Relaxed crystal structures

CuScSe2 (P3m1), relaxed in r2SCAN+rVV10:
{"group": "P3m1", "cell": {"a": 3.901, "c": 6.265}, "sites": [["Sc", "1a", 0, 0, 0], ["Se", "1b", "1/3", "2/3", 0.2599], ["Se", "1c", "2/3", "1/3", 0.7728], ["Cu", "1c", "2/3", "1/3", 0.3937]]}

HgSc2Se4 (Fd-3m), relaxed in r2SCAN+rVV10:
{"group": "Fd-3m", "origin": 2, "cell": {"a": 11.249}, "sites": [["Hg", "8a", 0.125, 0.125, 0.125], ["Sc", "16d", 0.5, 0.5, 0.5], ["Se", "32e", 0.2603, 0.2603, 0.2603]]}

BiScSe3 (C2/m), relaxed in r2SCAN+rVV10:
{"group": "C2/m", "cell": {"a": 14.898, "b": 3.979, "c": 9.303, "beta": 92.83}, "sites": [["Sc", "4i", 0.1954, 0, 0.1324], ["Bi", "4i", 0.6187, 0, 0.4781], ["Se", "4i", 0.0436, 0, 0.2988], ["Se", "4i", 0.766, 0, 0.3245], ["Se", "4i", 0.3601, 0, 0.0327]]}

BiScSe3 (P21/m), no spin, relaxed in r2SCAN+rVV10:
{"group": "P2_1/m", "cell": {"a": 7.078, "b": 3.963, "c": 9.896, "beta": 104.88}, "sites": [["Sc", "2e", 0.1349, 0.75, 0.1801], ["Bi", "2e", 0.6519, 0.25, 0.2032], ["Se", "2e", 0.2245, 0.25, 0.0086], ["Se", "2e", 0.5122, 0.75, 0.3473], ["Se", "2e", 0.0445, 0.25, 0.3357]]}

ScInSe3 (R3m), relaxed in r2SCAN+rVV10:
{"group": "R3m", "cell": {"a": 3.991, "c": 28.77}, "sites": [["Se", "3a", 0, 0, 0], ["In", "3a", 0, 0, 0.7091], ["Se", "3a", 0, 0, 0.797], ["Sc", "3a", 0, 0, 0.5181], ["Se", "3a", 0, 0, 0.2305]]}

HgSc2Se4 (P-3m1), relaxed in r2SCAN+rVV10:
{"group": "P-3m1", "cell": {"a": 7.807, "c": 6.983}, "sites": [["Sc", "1a", 0, 0, 0], ["Sc", "3e", 0.5, 0, 0], ["Hg", "2d", "1/3", "2/3", 0.4309], ["Se", "2d", "1/3", "2/3", 0.7899], ["Se", "6i", 0.1656, 0.8344, 0.2157]]}

CdSc2Se4 (P-3m1), no spin, relaxed in r2SCAN+rVV10:
{"group": "P-3m1", "cell": {"a": 7.794, "c": 6.905}, "sites": [["Sc", "1a", 0, 0, 0], ["Sc", "3e", 0.5, 0, 0], ["Cd", "2d", "1/3", "2/3", 0.4202], ["Se", "2d", "1/3", "2/3", 0.7871], ["Se", "6i", 0.1647, 0.8353, 0.2204]]}

BiScSe3 (P2/m), relaxed in r2SCAN+rVV10:
{"group": "P2/m", "cell": {"a": 6.99, "b": 3.98, "c": 9.884, "beta": 104.41}, "sites": [["Se", "1a", 0, 0, 0], ["Se", "1e", 0.5, 0.5, 0], ["Sc", "2n", 0.8893, 0.5, 0.1786], ["Bi", "2m", 0.4023, 0, 0.2086], ["Se", "2n", 0.2537, 0.5, 0.3522], ["Se", "2m", 0.8055, 0, 0.3311]]}

HgSc2Se4 (P-1), relaxed in r2SCAN+rVV10:
{"group": "P-1", "cell": {"a": 5.342, "b": 3.879, "c": 8.534, "alpha": 91.95, "beta": 86.38, "gamma": 91.41}, "sites": [["Hg", "1f", 0.5, 0, 0.5], ["Sc", "2i", 0.2428, 0.2485, 0.121], ["Se", "2i", 0.7403, 0.2645, 0.1057], ["Se", "2i", 0.1658, 0.7629, 0.3377]]}

HgSc2Se4 (P2/m), relaxed in r2SCAN+rVV10:
{"group": "P2/m", "cell": {"a": 6.806, "b": 3.884, "c": 6.898, "beta": 98.82}, "sites": [["Sc", "1a", 0, 0, 0], ["Sc", "1e", 0.5, 0.5, 0], ["Hg", "1g", 0.5, 0, 0.5], ["Se", "2m", 0.7009, 0, 0.225], ["Se", "2n", 0.2031, 0.5, 0.2136]]}
